Relaxed structures: P63/mmc NbSe2(0001) on P63/mmc BN(0001)

7 cells of NbSe2(0001) on 13 of BN(0001), with [1-540] along [7-5-20]; the film is strained by −1.6% and −1.6% in the plane and +1.0% along its normal. The learned potential PET-MAD placed the film on the substrate, for up to three pairs of terminations. DFT then relaxed up to 6 Å on each side of the interface, with the rest of the substrate held and the rest of the film rigid, and the same atoms of each slab alone.

The interface (78 B, 78 N, 14 Nb and 28 Se atoms), relaxed in r2SCAN+rVV10:
198
Lattice="-2.5023 8.6682 0 -6.2557 -6.5011 0 0 0 43.2" pbc="T T F"
B -6.239 -5.056 6.832
N -6.239 -3.612 6.831
N -3.737 -3.611 6.831
B -4.988 -2.889 6.832
N -7.49 -1.444 6.831
N -4.988 -1.444 6.831
N -2.486 -1.444 6.831
B -6.239 -0.722 6.832
B -3.737 -0.722 6.832
B -1.234 -0.722 6.832
N -6.239 0.723 6.831
N -3.737 0.723 6.831
N -1.235 0.723 6.831
B -7.49 1.445 6.832
B -4.988 1.445 6.832
B -2.486 1.445 6.832
N -7.49 2.89 6.831
N -4.988 2.89 6.831
N -2.486 2.89 6.831
B -6.239 3.612 6.832
B -3.737 3.612 6.832
B -1.235 3.612 6.832
N -3.737 5.057 6.831
B -4.988 5.779 6.832
B -2.486 5.779 6.832
N -2.486 7.224 6.831
N -6.266 -5.066 10.154
B -6.265 -3.621 10.155
B -3.763 -3.621 10.155
N -5.014 -2.898 10.154
B -7.516 -1.454 10.155
B -5.014 -1.454 10.155
B -2.512 -1.454 10.155
N -6.266 -0.732 10.154
N -3.763 -0.732 10.154
N -1.261 -0.732 10.154
B -6.265 0.713 10.155
B -3.763 0.713 10.155
B -1.261 0.713 10.155
N -7.517 1.436 10.154
N -5.014 1.436 10.154
N -2.512 1.436 10.154
B -7.516 2.88 10.155
B -5.014 2.88 10.155
B -2.512 2.88 10.155
N -6.266 3.603 10.154
N -3.763 3.603 10.154
N -1.261 3.603 10.154
B -3.763 5.047 10.155
N -5.014 5.77 10.154
N -2.512 5.77 10.154
B -2.512 7.214 10.155
B -6.256 -5.056 13.523
N -6.256 -3.612 13.523
N -3.753 -3.612 13.523
B -5.005 -2.889 13.523
N -7.507 -1.445 13.523
N -5.005 -1.445 13.523
N -2.502 -1.445 13.523
B -6.256 -0.722 13.523
B -3.753 -0.722 13.523
B -1.251 -0.722 13.523
N -6.256 0.722 13.523
N -3.753 0.722 13.523
N -1.251 0.722 13.523
B -7.507 1.445 13.523
B -5.005 1.445 13.523
B -2.502 1.445 13.523
N -7.507 2.889 13.523
N -5.005 2.889 13.523
N -2.502 2.889 13.523
B -6.256 3.612 13.523
B -3.753 3.612 13.523
B -1.251 3.612 13.523
N -3.753 5.056 13.523
B -5.005 5.779 13.523
B -2.502 5.779 13.523
N -2.502 7.223 13.523
N -6.256 -5.056 16.759
B -6.256 -3.612 16.759
B -3.753 -3.612 16.759
N -5.005 -2.889 16.759
B -7.507 -1.445 16.759
B -5.005 -1.445 16.759
B -2.502 -1.445 16.759
N -6.256 -0.722 16.759
N -3.753 -0.722 16.759
N -1.251 -0.722 16.759
B -6.256 0.722 16.759
B -3.753 0.722 16.759
B -1.251 0.722 16.759
N -7.507 1.445 16.759
N -5.005 1.445 16.759
N -2.502 1.445 16.759
B -7.507 2.889 16.759
B -5.005 2.889 16.759
B -2.502 2.889 16.759
N -6.256 3.612 16.759
N -3.753 3.612 16.759
N -1.251 3.612 16.759
B -3.753 5.056 16.759
N -5.005 5.779 16.759
N -2.502 5.779 16.759
B -2.502 7.223 16.759
B -6.257 -5.052 20.072
N -6.257 -3.607 20.073
N -3.755 -3.607 20.073
B -5.006 -2.885 20.074
N -7.509 -1.441 20.072
N -5.006 -1.441 20.074
N -2.504 -1.44 20.072
B -6.258 -0.718 20.072
B -3.755 -0.718 20.072
B -1.253 -0.718 20.072
N -6.258 0.726 20.071
N -3.756 0.726 20.068
N -1.253 0.727 20.071
B -7.509 1.449 20.072
B -5.006 1.449 20.069
B -2.504 1.448 20.069
N -7.508 2.894 20.072
N -5.006 2.894 20.067
N -2.504 2.893 20.067
B -6.257 3.616 20.071
B -3.755 3.616 20.069
B -1.253 3.616 20.071
N -3.755 5.061 20.07
B -5.006 5.783 20.072
B -2.504 5.783 20.072
N -2.504 7.228 20.073
B -3.772 0.727 23.325
N -5.023 1.449 23.312
N -2.521 1.449 23.312
B -5.023 2.893 23.318
B -2.521 2.893 23.32
N -3.772 3.615 23.307
B -3.772 5.059 23.349
N -6.275 -5.053 23.373
B -6.275 -3.608 23.377
B -3.772 -3.608 23.373
N -5.023 -2.886 23.395
B -7.525 -1.441 23.371
B -5.023 -1.44 23.381
B -2.521 -1.441 23.373
N -6.274 -0.718 23.379
N -3.772 -0.718 23.364
N -1.27 -0.718 23.378
B -6.274 0.727 23.356
B -1.271 0.727 23.355
N -7.525 1.449 23.375
B -7.525 2.894 23.369
N -6.273 3.616 23.351
N -1.27 3.615 23.354
N -5.022 5.782 23.37
N -2.521 5.782 23.371
B -2.521 7.227 23.382
Se -4.792 -4.944 26.749
Se -1.925 1.25 26.745
Se -2.468 7.133 26.747
Se -6.756 -2.154 26.753
Se -3.363 -1.845 26.751
Se -5.333 0.934 26.75
Se -3.899 4.045 26.75
Nb -4.961 -2.989 28.44
Nb -6.938 -0.194 28.442
Nb -3.525 0.123 28.437
Nb -0.136 0.419 28.441
Nb -5.494 2.894 28.437
Nb -2.11 3.208 28.437
Nb -4.067 6.004 28.441
Se -4.783 -4.939 30.114
Se -6.753 -2.153 30.112
Se -3.359 -1.838 30.113
Se -5.322 0.942 30.114
Se -1.924 1.256 30.116
Se -3.894 4.043 30.113
Se -2.464 7.137 30.123
Se -6.599 -4.081 33.129
Se -5.169 -0.985 33.129
Se -1.773 -0.675 33.129
Se -7.135 1.801 33.129
Se -3.739 2.111 33.129
Se -5.706 4.897 33.129
Se -2.31 5.207 33.129
Nb -4.99 -2.949 34.798
Nb -6.956 -0.162 34.798
Nb -3.56 0.147 34.798
Nb -0.164 0.457 34.798
Nb -5.526 2.933 34.798
Nb -2.13 3.243 34.798
Nb -4.096 6.029 34.798
Se -6.601 -4.085 36.487
Se -5.171 -0.989 36.487
Se -1.775 -0.679 36.487
Se -7.137 1.797 36.487
Se -3.741 2.107 36.487
Se -5.707 4.893 36.487
Se -2.311 5.203 36.487

The strained slab of P63/mmc NbSe2(0001) alone (14 Nb and 28 Se atoms), relaxed in r2SCAN+rVV10:
42
Lattice="-2.5023 8.6682 0 -6.2557 -6.5011 0 0 0 23.04" pbc="T T F"
Se -4.791 -4.936 6.656
Se -6.755 -2.15 6.654
Se -3.36 -1.839 6.653
Se -5.325 0.947 6.657
Se -1.93 1.257 6.653
Se -3.896 4.044 6.655
Se -2.466 7.138 6.655
Nb -4.957 -2.976 8.348
Nb -6.925 -0.192 8.347
Nb -3.526 0.119 8.347
Nb -0.137 0.427 8.347
Nb -5.494 2.908 8.348
Nb -2.099 3.216 8.347
Nb -4.067 6.005 8.348
Se -4.784 -4.929 10.021
Se -6.748 -2.142 10.022
Se -3.352 -1.832 10.023
Se -5.318 0.954 10.02
Se -1.922 1.264 10.023
Se -3.888 4.051 10.022
Se -2.458 7.145 10.022
Se -6.592 -4.088 12.992
Se -5.162 -0.993 12.992
Se -1.767 -0.683 12.992
Se -7.129 1.794 12.992
Se -3.733 2.103 12.992
Se -5.699 4.889 12.992
Se -2.303 5.199 12.992
Nb -4.983 -2.956 14.661
Nb -6.949 -0.17 14.661
Nb -3.553 0.14 14.661
Nb -0.157 0.449 14.661
Nb -5.519 2.926 14.661
Nb -2.123 3.236 14.661
Nb -4.089 6.022 14.661
Se -6.594 -4.092 16.351
Se -5.164 -0.996 16.351
Se -1.768 -0.687 16.351
Se -7.13 1.79 16.351
Se -3.735 2.099 16.351
Se -5.701 4.886 16.351
Se -2.305 5.195 16.351
